Relaxed surfaces of FeCoP2 (Pmn21)

Miller indices refer to the conventional cell with roughly a = 3.1 Å, b = 5.1 Å, c = 5.6 Å. A slab's termination, or an adsorbate's site, needn't be the most stable one. Unless it was free, the lattice is the bulk crystal's, which may come from another functional.

A (101) slab (6 Co, 6 Fe and 12 P atoms), relaxed in RPBE with the first 14 atoms held:
24
Lattice="5.0585 0 0 0 6.5099 0 0 0 21.6238" pbc="T T F"
P 2.887 1.077 5.911
P 2.172 4.332 5.911
Fe 1.276 2.407 6.791
Fe 3.783 5.662 6.791
Co 3.743 2.977 6.942
Co 1.315 6.232 6.942
P 4.727 1.073 7.57
P 0.331 4.328 7.57
P 2.225 2.877 8.636
P 2.834 6.132 8.636
Fe 1.269 0.995 9.428
Fe 3.789 4.25 9.428
Co 3.797 1.47 9.701
Co 1.261 4.725 9.701
P 0.291 2.855 10.387
P 4.767 6.11 10.387
P 2.211 1.464 11.523
P 2.847 4.719 11.523
Fe 3.87 2.821 12.054
Fe 1.189 6.076 12.054
Co 3.795 0.117 12.258
Co 1.264 3.371 12.258
P 0.33 1.461 13.142
P 4.728 4.716 13.142

A (101) slab (6 Co, 6 Fe and 12 P atoms), relaxed in RPBE with the first 14 atoms held:
24
Lattice="5.0585 0 0 0 6.5099 0 0 0 21.6238" pbc="T T F"
P 0.336 1.405 5.92
P 4.723 4.66 5.92
Co 3.786 0.069 6.784
Co 1.273 3.324 6.784
Fe 3.871 2.765 6.996
Fe 1.188 6.02 6.996
P 2.215 1.415 7.578
P 2.843 4.67 7.578
P 0.298 2.833 8.636
P 4.76 6.088 8.636
Co 3.797 1.47 9.422
Co 1.261 4.725 9.422
Fe 1.269 0.995 9.696
Fe 3.789 4.25 9.696
P 2.265 2.859 10.422
P 2.794 6.114 10.422
P 4.724 1.047 11.536
P 0.335 4.302 11.536
Co 3.75 2.95 12.146
Co 1.309 6.205 12.146
Fe 1.287 2.38 12.271
Fe 3.772 5.635 12.271
P 2.882 1.045 13.172
P 2.176 4.3 13.172

A (101) slab with H added as an adsorbate (6 Co, 6 Fe, 1 H and 12 P atoms), relaxed in RPBE with the first 14 atoms held:
25
Lattice="5.0585 0 0 0 6.5099 0 0 0 21.6238" pbc="T T F"
P 0.336 1.405 5.92
P 4.723 4.66 5.92
Co 3.786 0.069 6.784
Co 1.273 3.324 6.784
Fe 3.871 2.765 6.996
Fe 1.188 6.02 6.996
P 2.215 1.415 7.578
P 2.843 4.67 7.578
P 0.298 2.833 8.636
P 4.76 6.088 8.636
Co 3.797 1.47 9.422
Co 1.261 4.725 9.422
Fe 1.269 0.995 9.696
Fe 3.789 4.25 9.696
P 2.267 2.851 10.432
P 2.798 6.114 10.419
P 4.723 1.072 11.518
P 0.298 4.306 11.544
Co 1.299 6.204 12.117
Co 3.745 2.955 12.204
Fe 1.283 2.398 12.287
Fe 3.774 5.677 12.293
P 2.866 1.051 13.154
P 2.192 4.336 13.158
H 1.919 4.389 14.56

A (101) slab with H added as an adsorbate (6 Co, 6 Fe, 1 H and 12 P atoms), relaxed in RPBE with the first 14 atoms held:
25
Lattice="5.0585 0 0 0 6.5099 0 0 0 21.6238" pbc="T T F"
P 2.887 1.077 5.911
P 2.172 4.332 5.911
Fe 1.276 2.407 6.791
Fe 3.783 5.662 6.791
Co 3.743 2.977 6.942
Co 1.315 6.232 6.942
P 4.727 1.073 7.57
P 0.331 4.328 7.57
P 2.225 2.877 8.636
P 2.834 6.132 8.636
Fe 1.269 0.995 9.428
Fe 3.789 4.25 9.428
Co 3.797 1.47 9.701
Co 1.261 4.725 9.701
P 0.29 2.861 10.384
P 4.775 6.109 10.394
P 2.253 1.434 11.516
P 2.851 4.698 11.503
Fe 3.875 2.813 12.086
Fe 1.196 6.05 12.059
Co 3.799 0.073 12.3
Co 1.275 3.335 12.263
P 0.326 1.432 13.11
P 4.746 4.683 13.142
H 0.588 1.43 14.515

A (101) slab with H added as an adsorbate (6 Co, 6 Fe, 1 H and 12 P atoms), relaxed in RPBE with the first 14 atoms held:
25
Lattice="5.0585 0 0 0 6.5099 0 0 0 21.6238" pbc="T T F"
P 0.336 1.405 5.92
P 4.723 4.66 5.92
Co 3.786 0.069 6.784
Co 1.273 3.324 6.784
Fe 3.871 2.765 6.996
Fe 1.188 6.02 6.996
P 2.215 1.415 7.578
P 2.843 4.67 7.578
P 0.298 2.833 8.636
P 4.76 6.088 8.636
Co 3.797 1.47 9.422
Co 1.261 4.725 9.422
Fe 1.269 0.995 9.696
Fe 3.789 4.25 9.696
P 2.27 2.861 10.423
P 2.807 6.117 10.437
P 4.716 1.067 11.5
P 0.324 4.299 11.499
Co 3.753 2.953 12.148
Co 1.252 6.189 12.224
Fe 1.286 2.399 12.261
Fe 3.77 5.659 12.355
P 2.855 1.092 13.203
P 2.211 4.269 13.2
H 0.089 6.004 13.359
